Relaxed point defects in MgZn4O5 (I-4)

Each is one defect in a periodic cell, named by the atoms that it adds and removes. Nearby atoms may have rearranged, and its site needn't be the most stable one. Unless it was free, the lattice is the bulk crystal's, which may come from another functional.

O in place of one Mg atom (Mg7O41Zn32, charge -4), loosely relaxed in r2SCAN:
80
Lattice="-7.198 7.198 0 -7.198 -7.198 0 -7.198 0 9.1067" pbc="T T T"
Zn -4.355 -1.423 0.01
Zn -11.661 -1.313 0.01
O -12.858 0.379 0.034
Zn -10.092 1.386 0.026
Zn -2.979 1.545 0.034
Zn -5.862 2.952 0.013
Zn -8.688 4.321 0.033
O -7.073 -3.635 1.044
O -9.872 -2.208 1.068
O -8.819 -6.326 1.161
O -5.783 -0.649 1.159
O -8.596 0.692 1.171
O -11.394 2.232 1.185
O -4.442 2.284 1.188
O -7.319 3.515 1.217
O -10.123 5.066 1.171
O -12.253 -1.566 1.835
Zn -12.327 0.5 1.959
Zn -7.937 -5 2.191
Zn -6.51 -2.159 2.225
Zn -9.349 6.569 2.156
Mg -10.988 -3.343 2.251
Zn -9.399 -0.761 2.254
Zn -5.089 0.823 2.335
Mg -10.835 3.651 2.286
Zn -7.971 2.084 2.4
Zn -13.737 -2.455 2.554
O -9.413 -4.218 3.316
O -13.643 1.403 3.278
O -15.171 -1.39 3.358
O -7.901 -1.431 3.434
O -10.792 0.006 3.418
O -3.628 0.016 3.388
O -9.443 2.903 3.427
O -12.265 4.364 3.408
O -6.538 1.393 3.563
O -12.288 -3.179 3.785
Mg -14.329 -0.004 4.433
Zn -13.006 2.853 4.44
Zn -10.032 -5.704 4.459
Zn -8.691 -2.875 4.54
Zn -11.548 -1.492 4.478
Zn -10.187 1.442 4.534
Zn -8.785 4.421 4.471
Zn -11.609 5.858 4.56
Mg -7.271 -0.034 4.653
Zn -13.004 -4.531 5.012
O -14.607 -3.421 5.598
O -12.961 -0.695 5.64
O -15.726 0.718 5.563
O -14.409 3.569 5.628
O -10.118 -2.173 5.695
O -5.822 -0.725 5.749
O -8.761 0.706 5.676
O -11.589 2.225 5.688
O -10.181 5.085 5.671
O -11.303 -5.2 5.787
Zn -16.422 -0.725 6.721
Zn -8.126 2.241 6.738
Mg -10.775 -3.653 6.843
Zn -13.59 -2.251 6.796
Zn -12.299 0.742 6.796
Zn -15.155 2.157 6.795
Mg -10.905 3.683 6.814
Zn -9.438 -0.71 6.894
Zn -13.786 5.056 6.883
Zn -12.281 -6.612 7.126
O -13.521 -5.119 7.175
O -8.087 -1.595 7.883
O -14.996 -1.417 7.916
O -17.749 -0.098 7.934
O -9.489 2.949 7.917
O -12.147 -2.842 7.961
O -10.89 0.082 7.987
O -13.718 1.459 7.974
O -16.545 2.829 7.983
O -12.309 4.34 7.964
Zn -12.969 -4.721 9.022
Zn -15.724 -2.895 9.019
Mg -14.406 0.012 9.099

O in place of one Zn atom (Mg8O41Zn31, charge +2), loosely relaxed in r2SCAN:
80
Lattice="-7.198 7.198 0 -7.198 -7.198 0 -7.198 0 9.1067" pbc="T T T"
Zn -11.519 -1.442 0.012
Zn -10.101 1.446 0.001
Zn -2.9 1.431 0.005
Mg -7.199 7.164 0.036
O -6.05 -4.433 0.216
O -6.998 -3.856 0.914
O -8.64 -6.49 1.123
O -10.027 -2.186 1.13
O -5.769 -0.7 1.109
O -8.636 0.722 1.116
O -4.315 2.185 1.134
O -7.201 3.603 1.132
O -10.085 5.043 1.138
O -12.953 -0.731 1.151
O -11.44 2.111 1.238
Mg -10.789 -3.593 2.267
Zn -13.678 -2.177 2.297
Zn -9.341 -0.714 2.258
Zn -12.214 0.687 2.29
Zn -5.04 0.762 2.265
Zn -7.926 2.165 2.269
Mg -10.789 3.623 2.274
Zn -9.368 6.462 2.279
Zn -7.955 -5.193 2.368
Zn -6.347 -1.995 2.386
O -9.336 -4.305 3.378
O -12.213 -2.891 3.408
O -7.889 -1.45 3.394
O -15.117 -1.424 3.418
O -10.771 -0.038 3.424
O -3.612 0.011 3.408
O -13.66 1.42 3.426
O -6.496 1.428 3.414
O -9.368 2.88 3.401
O -12.215 4.315 3.421
Zn -12.964 -4.32 4.537
Zn -10.076 1.43 4.538
Zn -8.654 4.326 4.531
Zn -10.089 -5.747 4.556
Zn -8.613 -2.888 4.556
Zn -11.503 -1.464 4.575
Mg -14.396 -0.01 4.563
Mg -7.206 0.008 4.56
Zn -12.954 2.873 4.562
Zn -11.507 5.791 4.593
O -11.522 -5.026 5.692
O -14.413 -3.592 5.673
O -10.052 -2.186 5.694
O -12.96 -0.716 5.67
O -5.77 -0.684 5.704
O -15.829 0.739 5.671
O -8.637 0.716 5.684
O -11.508 2.154 5.679
O -14.378 3.611 5.699
O -10.081 5.031 5.704
Zn -12.242 -6.441 6.845
Mg -10.791 -3.613 6.833
Zn -13.665 -2.171 6.809
Zn -16.573 -0.684 6.799
Zn -9.355 -0.733 6.823
Zn -12.233 0.712 6.809
Zn -15.111 2.172 6.838
Zn -7.945 2.176 6.8
Mg -10.821 3.589 6.807
Zn -13.67 5.053 6.85
O -13.767 -5.808 7.935
O -12.179 -2.73 7.864
O -15.106 -1.41 7.944
O -9.381 2.872 7.949
O -7.914 -1.428 7.98
O -18.007 0.003 7.969
O -10.79 0.006 7.959
O -13.667 1.439 7.959
O -16.566 2.872 7.968
O -12.215 4.324 7.963
Zn -15.946 -2.809 8.935
Zn -11.506 -1.442 9.098
Mg -14.398 0.022 9.082
Zn -12.962 2.89 9.089
Zn -15.844 4.316 9.094

O in place of one Zn atom (Mg8O41Zn31, charge -2), loosely relaxed in r2SCAN:
80
Lattice="-7.198 7.198 0 -7.198 -7.198 0 -7.198 0 9.1067" pbc="T T T"
Mg -7.237 -7.128 0.005
Zn -8.64 -2.856 0.012
Zn -11.554 -1.402 0.008
Zn -4.301 -1.445 0.029
Mg -7.142 -0.019 0.006
Zn -10.049 1.418 0.023
Zn -2.884 1.501 0.044
Zn -5.762 2.893 0.011
Zn -8.658 4.284 0.023
O -13.024 -0.718 1.124
O -8.545 0.687 1.143
O -8.687 -6.489 1.179
O -10.136 -2.105 1.16
O -5.718 -0.663 1.171
O -11.321 2.044 1.25
O -4.331 2.222 1.193
O -7.201 3.584 1.173
O -10.065 5.022 1.186
O -7.372 -3.439 1.281
Zn -7.87 -5.002 2.205
Zn -12.247 0.738 2.227
Mg -10.822 3.562 2.235
Mg -10.782 -3.548 2.297
Zn -13.669 -2.157 2.291
Zn -6.485 -2.116 2.285
Zn -9.351 -0.696 2.295
Zn -5.042 0.764 2.317
Zn -7.93 2.136 2.312
Zn -9.358 6.466 2.291
O -9.356 -4.285 3.405
O -12.226 -2.869 3.435
O -15.104 -1.432 3.438
O -10.818 -0.026 3.443
O -3.588 0.018 3.436
O -13.697 1.418 3.408
O -9.367 2.902 3.421
O -12.223 4.299 3.381
O -7.898 -1.334 3.484
O -6.477 1.46 3.487
Zn -10.007 -5.731 4.522
Zn -8.608 -2.844 4.514
Mg -14.372 -0.003 4.542
Zn -10.127 1.453 4.533
Zn -12.99 2.883 4.505
Zn -11.487 5.714 4.495
Zn -12.94 -4.29 4.601
Zn -11.502 -1.443 4.618
Zn -8.616 4.306 4.552
Mg -7.202 0.064 4.659
O -5.719 -0.794 5.615
O -11.435 -5.002 5.671
O -14.395 -3.585 5.716
O -10.026 -2.17 5.698
O -12.973 -0.699 5.687
O -15.792 0.715 5.673
O -8.706 0.776 5.706
O -11.557 2.197 5.686
O -14.39 3.615 5.693
O -10.07 5.023 5.685
Zn -11.985 -6.564 6.676
Zn -16.47 -0.758 6.8
Zn -9.385 -0.696 6.849
Zn -12.209 0.707 6.823
Zn -15.069 2.155 6.831
Mg -10.888 3.646 6.811
Mg -10.75 -3.598 6.863
Zn -13.604 -2.212 6.916
Zn -8.022 2.257 6.89
Zn -13.738 5.101 6.855
O -13.71 -6.374 7.446
O -12.063 -2.699 7.856
O -7.981 -1.453 8.025
O -15.073 -1.423 7.976
O -17.897 -0.05 7.951
O -10.781 0.073 8.007
O -13.648 1.43 7.988
O -16.511 2.842 7.958
O -9.512 2.979 7.981
O -12.29 4.351 7.969
O -14.011 -5.25 8.479
